Relaxed point defects in ZnBe3Se4 (P-43m)

Each is one defect in a periodic cell, named by the atoms that it adds and removes. Nearby atoms may have rearranged, and its site needn't be the most stable one. Unless it was free, the lattice is the bulk crystal's, which may come from another functional.

Li in place of one Be atom (Be47LiSe64Zn16, charge -1), relaxed in r2SCAN:
128
Lattice="10.5865 10.5865 0 10.5865 0 -10.5865 0 10.5865 -10.5865" pbc="T T T"
Be 18.537 18.536 -21.161
Se 12.094 11.899 -19.858
Se 14.509 14.496 -19.786
Se 17.27 17.265 -19.789
Se 19.789 19.805 -19.783
Be 10.584 7.954 -18.525
Li 10.586 13.233 -18.52
Be 13.265 15.89 -18.49
Be 18.53 15.884 -18.522
Be 15.879 18.526 -18.523
Be 18.494 21.164 -18.491
Se 11.974 9.211 -17.274
Se 14.505 11.977 -17.267
Se 17.276 14.492 -17.265
Se 14.517 17.29 -17.257
Se 19.785 17.272 -17.262
Se 17.245 19.761 -17.259
Se 9.071 11.904 -17.196
Se 12.104 14.56 -17.198
Be 7.937 7.942 -15.867
Be 13.221 7.951 -15.881
Zn 10.557 10.598 -15.901
Be 7.909 13.197 -15.864
Be 18.53 13.237 -15.869
Be 13.264 13.269 -15.863
Zn 10.616 15.866 -15.899
Zn 15.885 15.882 -15.885
Be 13.235 18.523 -15.866
Se 11.967 6.676 -14.496
Se 9.203 9.196 -14.486
Se 14.495 9.205 -14.497
Se 6.65 11.961 -14.473
Se 11.967 11.976 -14.51
Se 17.27 11.969 -14.492
Se 9.204 14.491 -14.509
Se 14.522 14.505 -14.472
Se 19.791 14.5 -14.489
Se 11.967 17.271 -14.485
Se 17.264 17.265 -14.491
Se 14.493 19.787 -14.49
Be 10.585 2.646 -13.217
Be 7.937 5.299 -13.228
Be 13.221 5.287 -13.222
Be 5.293 7.939 -13.231
Be 10.578 7.94 -13.232
Be 2.648 10.582 -13.228
Be 7.937 10.581 -13.234
Be 13.221 10.594 -13.244
Be 18.538 10.594 -13.222
Be 5.292 13.229 -13.232
Be 10.585 13.232 -13.247
Be 15.879 13.236 -13.231
Be 7.951 15.873 -13.244
Be 13.236 15.886 -13.234
Be 10.593 18.527 -13.232
Se 11.976 3.898 -11.96
Se 9.199 6.689 -11.98
Se 14.491 6.679 -11.971
Se 6.685 9.193 -11.976
Se 11.975 9.198 -11.974
Se 17.27 9.198 -11.974
Se 3.929 11.967 -11.993
Se 9.2 11.971 -11.976
Se 14.482 11.973 -11.975
Se 19.786 11.979 -11.958
Se 6.692 14.491 -11.977
Se 11.974 14.492 -11.98
Se 17.245 14.496 -11.995
Se 9.199 17.266 -11.972
Se 14.489 17.271 -11.974
Se 11.974 19.775 -11.981
Be 7.91 2.68 -10.588
Zn 10.558 5.28 -10.583
Be 2.648 7.943 -10.585
Be 7.937 7.936 -10.585
Be 13.222 7.929 -10.574
Zn 0.028 10.597 -10.582
Zn 5.298 10.582 -10.598
Zn 10.587 10.584 -10.594
Zn 15.873 10.588 -10.594
Be 2.677 13.198 -10.588
Be 7.944 13.229 -10.584
Be 13.229 13.236 -10.585
Zn 5.299 15.876 -10.593
Zn 10.589 15.88 -10.596
Zn 15.876 15.881 -10.597
Se 9.079 3.981 -9.272
Se 6.651 6.697 -9.207
Se 11.969 6.661 -9.196
Se 3.935 9.182 -9.208
Se 9.204 9.198 -9.203
Se 14.488 9.201 -9.203
Se 6.681 11.967 -9.204
Se 11.969 11.97 -9.201
Se 17.247 11.97 -9.201
Se 9.203 14.497 -9.201
Se 14.489 14.5 -9.204
Se 11.966 17.269 -9.203
Be 7.911 5.301 -7.974
Be 2.677 10.579 -7.974
Be 5.293 7.939 -7.942
Be 10.587 7.924 -7.939
Be 7.943 10.583 -7.943
Be 13.229 10.582 -7.935
Be 5.296 13.233 -7.939
Be 10.586 13.233 -7.939
Be 15.874 13.231 -7.939
Be 13.229 15.884 -7.943
Se 6.668 3.9 -6.683
Se 3.895 6.684 -6.678
Se 9.2 6.666 -6.684
Se 6.691 9.195 -6.68
Se 11.975 9.191 -6.678
Se 9.198 11.974 -6.679
Se 14.485 11.971 -6.675
Se 11.976 14.489 -6.682
Be 2.642 2.642 -5.282
Zn 5.286 5.288 -5.306
Be 7.951 7.928 -5.294
Zn 5.299 10.59 -5.304
Zn 10.588 10.584 -5.302
Zn 15.875 10.582 -5.298
Zn 10.586 15.879 -5.301
Se 3.9 3.911 -3.905
Se 6.675 6.674 -3.911
Se 9.204 9.204 -3.909
Se 11.966 11.967 -3.902
Be 5.292 7.939 -2.646
